Relaxed structures: Ccce AuSn4(001) on Fm-3m K2PdCl6(111)

1 cell of AuSn4(001) on 1 of K2PdCl6(111), with [110] along [10-1]; the film is strained by +4.1% and −0.2% in the plane and −1.8% along its normal. The learned potential PET-MAD placed the film on the substrate, for up to three pairs of terminations. DFT then relaxed up to 6 Å on each side of the interface, with the rest of the substrate held and the rest of the film rigid, and the same atoms of each slab alone.

The interface (4 Au, 24 Cl, 8 K, 4 Pd and 16 Sn atoms), relaxed in r2SCAN+rVV10:
56
Lattice="6.8025 0 0 -3.4013 5.8911 0 0 0 48" pbc="T T F"
Cl 1.654 0.953 7.23
Cl 5.155 0.95 7.233
Cl 3.404 3.986 7.229
K 0.006 3.923 7.436
Pd -3.395 5.889 8.556
Cl 0.002 1.878 9.925
Cl -1.766 4.949 9.926
Cl 1.779 4.946 9.923
K 3.406 1.963 10.008
K 0 0 12.791
Cl 3.401 0.068 12.839
Cl 1.76 2.912 12.839
Cl 5.043 2.912 12.839
Pd 3.401 1.964 14.179
Cl 1.76 1.016 15.52
Cl 5.043 1.016 15.52
Cl 3.401 3.859 15.52
K 0 3.927 15.568
K 3.401 1.964 18.345
Cl 0 2.032 18.393
Cl -1.642 4.875 18.393
Cl 1.642 4.875 18.393
Pd 0 3.927 19.733
K 0 0 21.122
Cl -1.642 2.98 21.074
Cl 1.642 2.98 21.074
Cl 0 5.823 21.074
K -0.014 3.951 23.65
Cl 3.579 3.769 23.87
Cl 5.124 0.846 24.098
Cl 1.483 1.114 24.182
Pd 3.369 5.838 25.437
K 3.429 2.023 26.292
Cl 1.766 4.681 26.753
Cl -1.622 5.226 26.975
Cl -0.532 1.888 27.743
Sn -0.99 3.919 29.092
Sn 1.728 5.177 29.375
Au 3.633 3.747 30.646
Sn 3.538 1.058 31.239
Sn 0.486 0.601 31.62
Sn 1.581 3.821 32.528
Sn -1.291 3.34 32.681
Au 5.104 0.649 33.574
Sn 2.7 1.925 34.611
Sn -2.574 5.413 34.612
Sn -0.867 2.466 35.717
Sn 1.002 4.869 35.724
Au 3.466 3.663 36.748
Sn 0.325 0.436 37.715
Sn 3.188 1.008 37.731
Sn -1.494 3.481 39.016
Sn 1.61 3.839 39.021
Au 5.162 0.713 39.678
Sn 2.926 1.809 40.827
Sn -2.776 5.537 40.806

The slab of Fm-3m K2PdCl6(111) alone (24 Cl, 8 K and 4 Pd atoms), relaxed in r2SCAN+rVV10:
36
Lattice="6.8025 0 0 -3.4013 5.8911 0 0 0 33.6" pbc="T T F"
Cl 1.654 0.953 7.075
Cl 5.155 0.95 7.078
Cl 3.404 3.986 7.074
K 0.006 3.923 7.281
Pd -3.395 5.889 8.401
Cl 0.002 1.878 9.77
Cl -1.766 4.949 9.771
Cl 1.779 4.946 9.768
K 3.406 1.963 9.853
K 0 0 12.636
Cl 3.401 0.068 12.684
Cl 1.76 2.912 12.684
Cl 5.043 2.912 12.684
Pd 3.401 1.964 14.024
Cl 1.76 1.016 15.364
Cl 5.043 1.016 15.364
K 0 3.927 15.413
Cl 3.401 3.859 15.364
Cl 0 2.032 18.238
K 3.401 1.964 18.19
Cl -1.642 4.875 18.238
Cl 1.642 4.875 18.238
Pd 0 3.927 19.578
Cl -1.642 2.98 20.919
Cl 1.642 2.98 20.919
Cl 0 5.823 20.919
K 0 0 20.967
Cl 1.622 0.956 23.822
Cl 5.163 0.953 23.837
K -0.003 3.932 23.754
Cl 3.389 4.023 23.82
Pd -0.002 0.008 25.196
K 3.389 1.971 26.315
Cl 0.004 1.908 26.526
Cl -1.75 4.942 26.511
Cl 1.754 4.945 26.523

The strained slab of Ccce AuSn4(001) alone (4 Au and 16 Sn atoms), relaxed in r2SCAN+rVV10:
20
Lattice="6.8025 0 0 -3.4013 5.8911 0 0 0 25.6" pbc="T T F"
Sn 1.279 4.642 7.141
Sn -1.013 2.538 7.172
Au 3.52 3.576 8.323
Sn 0.254 0.466 8.948
Sn 3.386 0.793 8.938
Sn -1.313 3.3 10.275
Sn 1.528 3.855 10.252
Au 5.213 0.628 11.203
Sn 2.75 1.839 12.248
Sn -2.524 5.327 12.248
Sn -0.817 2.38 13.354
Sn 1.052 4.783 13.361
Au 3.515 3.576 14.385
Sn 0.375 0.35 15.351
Sn 3.238 0.922 15.367
Sn -1.444 3.394 16.653
Sn 1.66 3.753 16.657
Au 5.212 0.627 17.314
Sn -2.726 5.451 18.442
Sn 2.975 1.723 18.464
